Relaxed structures from a DFT study of one H2 molecule in densified amorphous SiO2

They can include metastable forms, forms that only their symmetry keeps from distorting, and reference structures, such as a clean host or a free molecule. Many lattices were held, and may come from another functional. Learned potentials proposed many of the starting structures, and made any amorphous part.

A cell of the film with one added H2 (2 H, 80 O and 40 Si atoms), relaxed in r2SCAN+rVV10:
122
Lattice="11.6575 -0.2439 0.1905 -0.2482 11.7845 -0.1265 0.1936 -0.1264 11.6049" pbc="T T T"
O 1.322 5.829 0.148
Si 1.596 10.879 0.138
O 7.279 7.931 0.237
Si 7.028 6.32 0.308
O 4.504 2.795 0.382
Si 10.617 9.146 0.362
O 5.085 9.432 0.371
O 2.443 9.595 0.544
O 5.694 0.587 0.878
O 8.154 5.349 0.908
O 3.574 7.411 0.862
Si 9.706 5.018 1.004
Si 4.251 5.983 1.029
O 11.42 7.911 1.044
Si 3.769 8.962 1.159
O 10.063 3.458 1.266
O 5.817 6.113 1.383
O 9.642 9.761 1.5
O 1.853 0.052 1.55
Si 5.135 1.932 1.591
Si 1.606 5.449 1.704
O 0.936 4.008 1.955
O 3.195 5.227 2.015
O 11.521 1.373 2.158
Si 11.22 2.942 2.284
O 10.196 5.929 2.255
O 6.358 2.69 2.355
Si 11.225 7.158 2.468
O 0.966 6.641 2.62
Si 0.822 0.526 2.685
O 3.993 1.673 2.698
O 3.865 9.235 2.758
Si 10.078 9.818 3.076
O 11.291 10.868 3.286
O 10.641 8.317 3.462
O 10.669 3.223 3.753
Si 6.565 3.331 3.834
H 2.142 10.419 3.804
O 1.737 1.085 3.9
O 5.665 4.659 3.906
O 8.803 10.302 3.937
O 4.702 7.123 4.015
Si 3.291 1.495 4.149
O 8.122 3.648 4.141
Si 3.769 8.438 4.164
O 9.037 1.186 4.316
O 2.249 7.94 4.488
H 1.869 10.498 4.488
Si 9.393 2.746 4.588
O 6.628 11.589 4.799
Si 8.502 -0.222 4.927
Si 5.048 5.793 4.866
O 4.253 0.482 5.011
O 6.105 2.317 5.009
O 3.225 2.837 5.026
O 4.323 9.376 5.375
Si 5.764 0.83 5.534
O 3.638 5.285 5.5
O 1.003 4.116 5.568
O 11.425 6.956 5.748
Si 1.26 7.817 5.754
Si 2.619 4.061 5.864
O 6.221 6.206 5.91
O 9.949 2.99 6.08
O 8.909 6.091 6.172
O 8.853 11.431 6.282
O 1.16 9.316 6.369
Si 11.352 3.545 6.709
Si 10.372 6.334 6.839
Si 7.461 6.144 6.933
O 1.959 6.891 6.895
Si 4.874 9.298 6.893
O 6.481 9.46 6.968
O 5.903 0.826 7.153
O 10.952 4.944 7.401
O 2.709 3.874 7.465
O 4.436 7.836 7.475
O 0.092 2.668 7.589
O 4.367 10.513 7.839
O 7.196 4.853 7.869
O 7.609 7.413 7.909
Si 1.344 9.739 7.921
Si 9.073 11.449 7.867
O 1.765 11.272 7.956
Si 3.002 7.345 8.064
O 10.203 7.277 8.147
Si 7.339 8.95 8.254
O 10.868 0.004 8.355
O 8.592 9.982 8.414
Si 5.173 0.184 8.452
O 8.488 0.908 8.646
O 2.392 8.728 8.671
O -0.054 9.557 8.676
O 3.886 1.106 8.809
Si 2.504 4.513 8.922
Si 11.481 1.388 8.977
O 3.178 6.02 8.967
Si 2.478 0.474 9.274
Si 7.118 4.385 9.404
O 0.97 4.678 9.42
Si 10.941 7.957 9.399
O 1.239 1.459 9.531
O 6.487 8.901 9.63
O 5.809 3.463 9.684
O 8.406 3.45 9.663
O 6.071 0.063 9.8
O 0.434 7.201 9.762
Si 8.814 1.913 9.898
O 3.177 3.454 9.935
O 10.422 1.912 10.089
O 7.052 5.676 10.382
Si 0.476 5.77 10.511
O 2.528 11.459 10.512
Si 4.565 3.624 10.708
O 10.026 8.442 10.663
Si 6.873 0.153 11.226
O 7.977 1.339 11.158
O 4.485 5.144 11.207
O 10.624 5.268 11.213
Si 6.693 9.096 11.226
O 0.265 10.364 11.355
O 7.415 10.542 11.389

A cell of the film with one added H2 (2 H, 80 O and 40 Si atoms), relaxed in r2SCAN+rVV10:
122
Lattice="11.6575 -0.2439 0.1905 -0.2482 11.7845 -0.1265 0.1936 -0.1264 11.6049" pbc="T T T"
Si 1.526 10.876 0.109
O 1.251 5.807 0.161
O 7.201 7.952 0.275
O 4.975 9.448 0.342
O 4.595 2.952 0.444
Si 6.979 6.336 0.354
Si 10.559 9.091 0.372
O 3.463 7.431 0.795
O 2.343 9.675 0.769
O 5.637 0.672 0.902
O 8.092 5.377 0.999
Si 4.181 6.021 0.981
Si 9.639 4.997 1.069
O 11.357 7.851 1.052
Si 3.702 8.957 1.194
O 1.728 0.287 1.309
O 9.993 3.437 1.358
O 5.733 6.146 1.393
O 9.591 9.706 1.518
Si 5.171 2.043 1.639
Si 1.562 5.421 1.707
O 0.899 3.979 1.979
O 3.158 5.226 1.966
H 3.535 11.484 2.068
O 10.164 5.895 2.312
O 11.417 1.384 2.381
O 6.451 2.69 2.411
Si 11.162 2.965 2.39
Si 11.195 7.122 2.493
Si 0.835 0.509 2.631
O 0.94 6.61 2.637
H 3.956 11.162 2.582
O 4.014 1.924 2.762
O 3.94 9.078 2.79
Si 10.113 9.789 3.067
O 11.419 10.74 3.154
O 10.622 8.283 3.486
O 1.849 0.873 3.837
Si 6.574 3.328 3.901
O 10.639 3.347 3.85
O 5.624 4.62 3.951
O 8.909 10.361 3.969
Si 3.327 1.453 4.156
O 4.6 7.035 4.161
Si 3.727 8.385 4.221
O 8.105 3.697 4.259
O 9.053 1.238 4.351
O 2.152 8.042 4.446
Si 9.382 2.795 4.673
O 6.685 11.578 4.81
O 4.328 0.423 4.944
Si 8.559 -0.187 4.954
Si 5.002 5.704 4.964
O 6.116 2.3 5.065
O 3.125 2.678 5.167
O 4.256 9.344 5.429
Si 5.8 0.793 5.545
O 3.621 5.138 5.602
O 0.965 4.061 5.654
O 11.39 6.894 5.717
Si 1.191 7.825 5.721
Si 2.573 3.948 5.963
O 6.184 6.126 5.99
O 9.921 2.965 6.178
O 8.881 6.083 6.178
O 8.873 11.468 6.322
O 1.011 9.3 6.364
Si 11.317 3.527 6.806
Si 10.346 6.322 6.837
O 1.96 6.894 6.812
Si 4.837 9.261 6.939
Si 7.453 6.119 6.974
O 6.446 9.426 6.982
O 5.887 0.764 7.168
O 10.92 4.949 7.455
O 4.414 7.795 7.524
O 2.647 3.77 7.562
O 11.703 2.415 7.888
O 7.267 4.827 7.92
O 7.586 7.397 7.944
Si 1.272 9.726 7.899
O 4.35 10.472 7.901
O 1.727 11.255 7.886
Si 9.057 11.45 7.91
Si 2.947 7.312 8.038
O 10.188 7.315 8.108
Si 7.311 8.938 8.273
O 10.849 -0.022 8.426
O 8.556 9.98 8.425
Si 5.153 0.154 8.48
O 2.323 8.697 8.62
O 8.481 0.909 8.703
O 3.856 1.07 8.823
O 3.068 5.989 8.95
O 11.575 9.315 8.925
Si 2.438 4.466 8.988
Si 11.465 1.35 9.065
Si 2.456 0.394 9.248
Si 10.896 7.945 9.402
Si 7.138 4.378 9.453
O 0.901 4.613 9.481
O 1.235 1.381 9.59
O 6.457 8.912 9.649
O 5.794 3.489 9.676
O 6.046 0.079 9.834
O 8.409 3.433 9.754
O 0.354 7.145 9.759
Si 8.81 1.892 9.972
O 3.152 3.446 10.019
O 10.414 1.863 10.19
O 7.064 5.671 10.429
O 2.502 11.253 10.41
Si 0.391 5.731 10.539
Si 4.571 3.684 10.717
O 9.966 8.399 10.667
O 4.469 5.229 11.137
O 7.958 1.325 11.219
Si 6.613 9.108 11.25
Si 6.821 0.173 11.274
O 10.546 5.225 11.264
O 0.205 10.305 11.365
O 7.33 10.549 11.456

A cell of the film with one added H2 (2 H, 80 O and 40 Si atoms), relaxed in r2SCAN+rVV10:
122
Lattice="11.7493 -0.0662 -0.1625 -0.0661 11.8733 -0.0341 -0.1629 -0.0379 11.2884" pbc="T T T"
O 8.037 5.274 -0.067
O 3.178 7.349 0.033
H 4.931 4.75 0.118
Si 1.981 6.289 0.254
O 0.608 7.162 0.371
O 2.326 9.882 0.383
Si 9.54 4.987 0.513
Si 3.493 8.803 0.627
Si 10.327 10.561 0.638
O 0.091 11.139 0.603
O 6.894 7.495 0.675
O 10.365 8.942 0.798
O 6.157 1.729 0.894
O 2.151 1.254 1.119
O 10.118 6.318 1.225
Si 11.142 7.567 1.187
O 6.153 11.059 1.212
O 2.194 5.333 1.546
O 9.349 3.806 1.572
O 9.848 11.442 1.92
Si 5.964 0.571 2.057
O 3.615 8.514 2.235
Si 6.904 7.524 2.284
O 11.662 1.61 2.416
O 4.46 4.303 2.499
Si 1.525 1.628 2.55
O 4.486 0.874 2.651
O 6.066 8.841 2.745
Si 2.857 4.507 2.775
O 0.065 7.959 2.778
O 6.283 6.154 2.877
O 8.403 7.757 2.859
Si 10.386 0.763 2.966
O 2.126 3.072 2.975
Si 8.779 3.379 3.015
O 9.138 1.798 3.143
O 7.164 3.674 3.077
Si 5.855 4.643 3.285
O 6.813 0.321 3.431
Si 4.591 9.021 3.424
O 2.03 0.375 3.452
Si 3.599 0.152 3.797
O 4.018 10.487 3.791
O 8.397 10.185 3.952
O 9.623 4.234 4.12
O 2.56 5.382 4.116
Si 8.669 8.612 4.214
Si -0.014 8.258 4.349
O 10.866 0.179 4.415
Si 7.315 11.222 4.563
O 10.2 8.404 4.668
O 5.359 4.501 4.815
O 4.842 8.228 4.838
O 0.956 9.509 4.763
O 0.568 6.97 5.106
O 3.686 0.877 5.248
O 0.417 4.436 5.298
Si 1.477 5.652 5.287
O 7.558 8.099 5.295
Si 10.619 3.989 5.384
O 6.23 10.339 5.422
O 8.099 0.258 5.688
O 10.609 2.427 5.689
Si 11.223 0.953 5.809
Si 6.122 8.739 5.75
O 7.529 4.508 6.16
O 1.07 1.147 6.257
Si 5.916 4.443 6.311
Si 1.598 9.61 6.258
Si 2.621 0.668 6.471
O 2.657 8.421 6.525
O 2.415 10.943 6.611
O 10.057 4.806 6.668
O 2.256 5.858 6.695
O 10.336 0.302 7.02
Si 8.716 0.539 7.133
O 5.309 3.168 7.108
O 5.554 5.779 7.107
Si 8.578 5.075 7.248
O 5.911 8.361 7.312
O 0.323 9.423 7.25
O 8.158 2.032 7.423
O 8.436 6.656 7.579
Si 2.593 7.183 7.568
O 3.336 1.421 7.71
Si 5.468 7.01 8.12
Si 4.182 2.725 8.195
O 3.111 3.953 8.318
O 8.773 9.227 8.371
O 8.058 11.599 8.367
O 3.91 7.113 8.472
O 10.717 7.526 8.502
O 8.219 4.304 8.643
Si 9.135 7.68 8.614
Si 0.245 8.55 8.611
O 1.466 7.518 8.666
Si 8.313 2.699 8.879
O 0.393 3.661 8.949
O 9.826 2.336 9.272
Si 1.934 3.944 9.422
Si 8.287 10.387 9.396
O 6.255 6.71 9.494
O 4.903 2.477 9.627
O 0.298 9.595 9.824
Si 11.033 3.152 9.909
O 7.369 2.09 10.028
O 1.601 0.089 10.117
O 8.684 7.373 10.131
O 5.457 0.053 10.212
O 6.943 9.891 10.158
O 2.379 2.666 10.319
O 1.861 5.298 10.257
Si 5.91 1.594 10.532
O 9.298 10.822 10.586
O 10.455 4.45 10.692
Si 7.335 6.677 10.691
H 4.717 5.19 10.837
Si 1.032 10.603 10.831
Si 1.474 1.497 10.931
O -0.015 2.13 11.039
Si 5.711 10.538 10.977
O 4.591 9.389 11.108

A cell of the film with one added H2 (2 H, 80 O and 40 Si atoms), relaxed in r2SCAN+rVV10:
122
Lattice="11.7493 -0.0662 -0.1625 -0.0661 11.8733 -0.0341 -0.1629 -0.0379 11.2884" pbc="T T T"
O 8.033 5.267 -0.069
O 4.774 9.45 -0.054
O 3.193 7.357 0.061
Si 1.996 6.288 0.244
O 0.612 7.146 0.35
O 2.314 9.878 0.402
Si 9.537 4.984 0.512
Si 10.328 10.556 0.641
O 0.084 11.148 0.585
O 6.883 7.483 0.671
Si 3.482 8.809 0.68
O 10.382 8.936 0.796
O 6.174 1.757 0.913
O 2.15 1.255 1.115
O 10.114 6.318 1.216
Si 11.151 7.555 1.172
O 6.26 11.09 1.23
O 2.19 5.318 1.529
O 9.349 3.801 1.57
O 9.863 11.43 1.933
Si 5.995 0.589 2.072
Si 6.889 7.523 2.279
O 3.567 8.509 2.29
O 11.668 1.607 2.42
Si 1.53 1.625 2.549
O 4.465 4.312 2.478
O 4.492 0.852 2.623
O 6.037 8.833 2.736
Si 2.861 4.505 2.761
O 8.389 7.771 2.845
O 0.078 7.93 2.765
O 6.287 6.151 2.886
Si 10.394 0.758 2.975
O 2.138 3.066 2.973
Si 8.78 3.373 3.013
O 9.143 1.791 3.142
O 7.166 3.668 3.076
Si 5.855 4.637 3.28
O 2.039 0.369 3.445
Si 4.579 9.017 3.449
O 6.803 0.351 3.474
Si 3.611 0.158 3.789
O 4.033 10.495 3.813
O 8.381 10.192 3.944
O 9.625 4.229 4.115
O 2.555 5.383 4.098
Si 8.662 8.621 4.201
Si -0.018 8.243 4.332
O 10.877 0.185 4.428
O 10.196 8.406 4.641
Si 7.316 11.229 4.583
O 0.947 9.498 4.739
O 5.353 4.482 4.808
O 4.851 8.23 4.86
O 0.557 6.961 5.104
O 3.697 0.921 5.223
O 0.418 4.429 5.292
Si 1.476 5.648 5.273
O 7.564 8.104 5.294
Si 10.618 3.991 5.381
O 6.239 10.342 5.449
O 8.126 0.246 5.704
O 10.602 2.432 5.697
Si 11.233 0.965 5.819
Si 6.133 8.74 5.767
O 7.525 4.51 6.154
Si 1.595 9.617 6.228
O 1.081 1.18 6.262
Si 5.912 4.434 6.305
Si 2.633 0.688 6.443
O 2.648 8.424 6.503
O 2.417 10.959 6.52
O 10.055 4.816 6.66
O 2.265 5.856 6.675
O 10.355 0.313 7.037
Si 8.733 0.543 7.148
O 5.32 3.158 7.112
O 5.54 5.77 7.099
Si 8.574 5.079 7.24
O 0.336 9.452 7.244
O 5.927 8.347 7.326
O 8.162 2.035 7.423
Si 2.586 7.185 7.545
O 8.427 6.659 7.573
O 3.362 1.394 7.705
Si 5.461 6.994 8.121
Si 4.189 2.712 8.195
O 3.104 3.93 8.293
O 8.748 9.233 8.369
O 8.068 11.613 8.384
O 3.901 7.123 8.456
O 10.704 7.553 8.481
O 8.216 4.309 8.637
O 1.45 7.509 8.637
Si 9.123 7.688 8.605
Si 0.246 8.562 8.594
H 3.323 10.421 8.816
Si 8.31 2.705 8.879
O 0.392 3.68 8.954
H 3.496 9.708 8.953
O 9.824 2.344 9.273
Si 1.941 3.944 9.412
Si 8.27 10.387 9.403
O 6.231 6.674 9.502
O 4.901 2.491 9.641
O 0.307 9.589 9.821
Si 11.033 3.157 9.909
O 7.364 2.096 10.027
O 1.606 0.088 10.116
O 8.668 7.372 10.12
O 6.915 9.895 10.147
O 1.915 5.305 10.24
O 5.44 0.066 10.26
O 2.375 2.664 10.309
Si 5.909 1.61 10.553
O 9.274 10.807 10.605
O 10.455 4.453 10.693
Si 7.326 6.667 10.687
Si 1.035 10.6 10.829
Si 1.472 1.497 10.927
O -0.015 2.131 11.034
Si 5.726 10.553 11.02

A cell of the film with one added H2 (2 H, 80 O and 40 Si atoms), relaxed in r2SCAN+rVV10:
122
Lattice="11.7493 -0.0662 -0.1625 -0.0661 11.8733 -0.0341 -0.1629 -0.0379 11.2884" pbc="T T T"
O 8.037 5.266 -0.067
O 3.204 7.341 0.047
Si 1.994 6.292 0.252
O 0.622 7.168 0.351
O 2.313 9.865 0.369
Si 9.547 4.99 0.505
Si 3.491 8.805 0.635
Si 10.334 10.567 0.639
O 0.095 11.149 0.587
O 6.84 7.46 0.67
O 10.379 8.946 0.788
O 6.175 1.746 0.92
O 2.16 1.25 1.112
O 10.129 6.325 1.205
Si 11.156 7.57 1.168
O 6.176 11.069 1.233
O 2.189 5.335 1.546
O 9.365 3.811 1.567
O 9.866 11.444 1.928
Si 5.983 0.58 2.079
O 3.596 8.528 2.247
Si 6.887 7.516 2.278
O 11.679 1.612 2.413
Si 1.541 1.627 2.546
O 4.472 4.318 2.47
O 4.505 0.877 2.68
O 6.053 8.835 2.741
Si 2.869 4.508 2.764
O 8.398 7.764 2.815
O 0.086 7.959 2.757
O 6.289 6.153 2.908
Si 10.401 0.771 2.968
O 2.147 3.07 2.966
Si 8.79 3.387 3.009
O 9.153 1.807 3.139
O 7.175 3.674 3.065
Si 5.859 4.633 3.28
O 6.836 0.322 3.448
Si 4.585 9.018 3.433
O 2.045 0.379 3.454
Si 3.609 0.152 3.818
O 4.024 10.486 3.814
O 8.418 10.172 3.945
O 9.626 4.251 4.112
O 2.575 5.371 4.113
Si 8.675 8.593 4.183
Si -0.007 8.252 4.327
O 10.875 0.198 4.422
O 10.202 8.369 4.636
Si 7.338 11.204 4.564
O 5.357 4.45 4.805
O 4.842 8.211 4.839
O 0.937 9.519 4.753
O 0.589 6.972 5.082
O 3.685 0.865 5.276
O 0.419 4.444 5.3
Si 1.49 5.652 5.277
O 7.568 8.063 5.26
Si 10.617 4.009 5.38
O 6.255 10.301 5.404
O 8.11 0.231 5.704
O 10.588 2.448 5.691
Si 6.14 8.702 5.736
Si 11.224 0.983 5.812
O 7.518 4.517 6.163
O 1.069 1.208 6.252
Si 5.905 4.423 6.306
Si 1.557 9.62 6.257
Si 2.603 0.687 6.488
O 2.638 8.449 6.522
O 2.334 10.969 6.63
O 10.05 4.832 6.659
O 2.268 5.873 6.684
O 10.348 0.322 7.026
Si 8.726 0.542 7.141
O 5.315 3.148 7.118
O 5.508 5.757 7.091
Si 8.571 5.085 7.246
O 0.276 9.39 7.232
O 5.947 8.319 7.298
H 5.209 11.038 7.349
O 8.154 2.033 7.421
O 8.42 6.663 7.587
Si 2.586 7.203 7.556
O 3.315 1.436 7.731
H 4.888 11.201 8
Si 5.457 6.986 8.111
Si 4.183 2.729 8.21
O 3.119 3.965 8.317
O 8.77 9.236 8.381
O 8.074 11.614 8.383
O 3.905 7.149 8.458
O 10.697 7.516 8.541
O 8.222 4.306 8.639
Si 9.115 7.685 8.628
Si 0.225 8.539 8.609
O 1.451 7.511 8.655
Si 8.312 2.701 8.877
O 0.396 3.67 8.945
O 9.827 2.338 9.267
Si 1.938 3.949 9.417
Si 8.283 10.396 9.406
O 6.225 6.65 9.491
O 4.905 2.504 9.651
O 0.294 9.605 9.802
Si 11.036 3.152 9.902
O 7.369 2.1 10.033
O 1.611 0.089 10.109
O 8.637 7.387 10.138
O 6.93 9.911 10.159
O 5.442 0.079 10.258
O 2.379 2.668 10.31
O 1.884 5.299 10.257
Si 5.912 1.618 10.558
O 9.288 10.828 10.601
O 10.458 4.452 10.682
Si 7.305 6.656 10.688
Si 1.031 10.603 10.816
Si 1.479 1.496 10.925
O -0.01 2.129 11.031
Si 5.712 10.555 11
O 4.59 9.41 11.135

A cell of the film with one added H2 (2 H, 80 O and 40 Si atoms), relaxed in r2SCAN+rVV10:
122
Lattice="11.7493 -0.0662 -0.1625 -0.0661 11.8733 -0.0341 -0.1629 -0.0379 11.2884" pbc="T T T"
O 8.04 5.263 -0.075
O 3.181 7.357 -0.008
Si 1.977 6.309 0.22
O 0.61 7.186 0.355
O 2.352 9.893 0.398
Si 9.545 4.988 0.507
Si 3.511 8.797 0.613
Si 10.343 10.572 0.632
O 0.112 11.133 0.598
O 6.846 7.446 0.684
O 10.362 8.951 0.785
O 6.163 1.733 0.908
O 2.159 1.241 1.138
O 10.124 6.326 1.206
Si 11.143 7.579 1.174
O 6.122 11.064 1.225
O 2.198 5.348 1.503
O 9.356 3.812 1.573
O 9.873 11.452 1.919
Si 5.961 0.579 2.073
O 3.636 8.474 2.216
Si 6.9 7.511 2.291
O 11.676 1.629 2.428
O 4.467 4.341 2.475
Si 1.539 1.651 2.563
O 4.495 0.894 2.692
Si 2.862 4.544 2.739
O 6.073 8.837 2.747
O 8.407 7.762 2.839
O 0.065 7.977 2.767
O 2.136 3.108 2.947
O 6.3 6.153 2.932
Si 10.401 0.773 2.97
Si 8.777 3.378 3.01
O 9.147 1.8 3.141
O 7.162 3.665 3.063
Si 5.857 4.635 3.288
O 6.823 0.323 3.436
Si 4.591 9.004 3.413
O 2.043 0.421 3.492
Si 3.607 0.141 3.818
O 4.001 10.47 3.751
O 8.396 10.185 3.945
O 9.605 4.236 4.122
O 2.551 5.442 4.061
Si 8.666 8.612 4.2
Si -0.018 8.281 4.338
O 10.879 0.19 4.42
Si 7.318 11.218 4.567
O 10.194 8.408 4.655
O 5.358 4.439 4.815
O 4.838 8.226 4.836
O 0.94 9.54 4.765
O 0.574 7.003 5.099
O 0.405 4.475 5.248
Si 1.479 5.681 5.248
O 3.724 0.783 5.302
O 7.556 8.093 5.281
Si 10.621 4.004 5.37
O 6.229 10.332 5.419
H 3.116 3.191 5.475
O 8.105 0.249 5.694
O 10.645 2.444 5.686
Si 6.122 8.73 5.746
Si 11.243 0.963 5.812
H 2.531 3.322 5.912
O 7.527 4.518 6.168
O 1.089 1.142 6.273
Si 5.915 4.428 6.315
Si 1.567 9.606 6.27
Si 2.633 0.642 6.513
O 2.635 8.419 6.509
O 10.062 4.82 6.658
O 2.264 5.853 6.659
O 2.377 10.926 6.684
O 10.347 0.317 7.019
Si 8.727 0.544 7.132
O 5.327 3.161 7.142
O 5.528 5.775 7.081
Si 8.586 5.082 7.249
O 0.281 9.384 7.242
O 5.918 8.344 7.309
O 8.172 2.04 7.417
Si 2.582 7.175 7.544
O 8.439 6.661 7.589
O 3.356 1.4 7.747
Si 5.453 6.994 8.111
Si 4.187 2.721 8.219
O 3.106 3.942 8.328
O 8.773 9.237 8.378
O 8.067 11.612 8.369
O 3.896 7.119 8.451
O 8.239 4.304 8.643
O 1.445 7.484 8.638
O 10.702 7.527 8.573
Si 9.119 7.689 8.636
Si 0.239 8.534 8.619
Si 8.317 2.698 8.879
O 0.391 3.632 8.954
O 9.821 2.318 9.291
Si 1.927 3.939 9.428
Si 8.297 10.404 9.402
O 6.222 6.661 9.493
O 4.894 2.506 9.666
O 0.353 9.597 9.812
Si 11.033 3.133 9.92
O 7.361 2.096 10.022
O 1.626 0.099 10.127
O 8.632 7.393 10.142
O 5.453 0.068 10.22
O 1.846 5.311 10.228
O 6.958 9.918 10.177
O 2.375 2.686 10.356
Si 5.908 1.607 10.548
O 9.319 10.843 10.581
O 10.462 4.441 10.693
Si 7.303 6.655 10.691
Si 1.062 10.606 10.832
Si 1.483 1.499 10.951
Si 5.71 10.551 10.982
O -0.013 2.115 11.054
O 4.606 9.385 11.093

A cell of the film with one added H2 (2 H, 80 O and 40 Si atoms), relaxed in r2SCAN+rVV10:
122
Lattice="11.7493 -0.0662 -0.1625 -0.0661 11.8733 -0.0341 -0.1629 -0.0379 11.2884" pbc="T T T"
O 8.052 5.263 -0.074
O 3.186 7.431 0.025
Si 2.027 6.33 0.229
O 0.624 7.153 0.321
O 2.194 9.913 0.414
O -0.025 11.281 0.356
Si 9.565 4.998 0.495
O 6.87 7.478 0.649
Si 3.422 8.892 0.64
Si 10.304 10.584 0.603
O 10.478 8.978 0.808
O 6.225 1.77 0.904
O 2.184 1.185 1.114
O 10.119 6.35 1.181
Si 11.185 7.561 1.167
O 6.175 11.097 1.185
O 2.252 5.411 1.54
O 9.406 3.822 1.565
O 9.883 11.455 1.911
Si 6.024 0.601 2.058
O 3.574 8.604 2.244
Si 6.908 7.539 2.258
H 0.776 10.325 2.279
Si 1.579 1.652 2.531
O 4.513 4.34 2.456
O -0.033 1.671 2.57
O 4.567 0.951 2.69
Si 2.912 4.547 2.736
O 6.058 8.855 2.7
O 0.111 7.843 2.777
O 8.415 7.796 2.803
O 2.163 3.119 2.874
O 6.326 6.171 2.892
Si 10.437 0.767 2.96
Si 8.833 3.388 3.005
H 0.629 10.587 2.953
O 9.192 1.807 3.136
O 7.22 3.69 3.057
Si 5.903 4.65 3.265
O 6.879 0.307 3.418
Si 4.601 9.068 3.407
O 2.12 0.488 3.516
Si 3.684 0.224 3.837
O 4.082 10.552 3.789
O 8.455 10.181 3.963
O 9.679 4.23 4.117
O 2.607 5.374 4.106
Si 8.701 8.6 4.184
Si 0.022 8.192 4.338
O 10.926 0.186 4.411
O 10.23 8.361 4.629
Si 7.367 11.216 4.563
O 1.008 9.435 4.75
O 5.402 4.465 4.79
O 4.856 8.259 4.811
O 0.587 6.919 5.13
O 3.768 0.889 5.315
O 0.475 4.39 5.296
Si 1.524 5.617 5.281
O 7.577 8.076 5.251
Si 10.668 3.975 5.383
O 6.285 10.329 5.423
O 8.137 0.268 5.684
O 10.644 2.416 5.707
Si 6.15 8.726 5.727
Si 11.272 0.946 5.819
O 7.562 4.489 6.159
Si 1.637 9.581 6.243
O 1.117 1.145 6.292
Si 5.947 4.415 6.292
Si 2.67 0.658 6.508
O 2.7 8.404 6.533
O 2.439 10.927 6.59
O 10.1 4.81 6.654
O 2.315 5.828 6.68
O 10.374 0.278 7.016
Si 8.755 0.529 7.131
O 5.344 3.135 7.084
O 5.555 5.748 7.08
Si 8.617 5.065 7.236
O 0.338 9.386 7.199
O 5.934 8.32 7.282
O 8.223 2.029 7.43
O 8.446 6.643 7.563
Si 2.618 7.155 7.56
O 3.387 1.392 7.763
Si 5.481 6.976 8.1
Si 4.235 2.719 8.2
O 3.153 3.936 8.302
O 8.72 9.212 8.35
O 8.068 11.596 8.355
O 3.929 7.097 8.472
O 10.704 7.542 8.492
O 8.285 4.299 8.639
O 1.455 7.468 8.627
Si 9.122 7.678 8.602
Si 0.256 8.527 8.565
Si 8.387 2.697 8.882
O 0.461 3.689 8.967
O 9.903 2.335 9.273
Si 2.006 3.952 9.434
Si 8.205 10.361 9.374
O 6.263 6.653 9.474
O 4.983 2.565 9.637
O 0.34 9.608 9.738
Si 11.094 3.173 9.915
O 7.442 2.1 10.037
O 1.667 0.122 10.065
O 8.673 7.38 10.123
O 6.816 9.887 10.069
O 5.462 0.135 10.208
O 1.979 5.317 10.253
O 2.452 2.685 10.35
Si 5.968 1.654 10.543
O 9.143 10.747 10.633
O 10.485 4.468 10.677
Si 7.334 6.658 10.677
Si 1.002 10.655 10.745
Si 1.535 1.505 10.928
Si 5.667 10.601 10.953
O 0.064 2.177 11.058
O 4.481 9.531 11.114
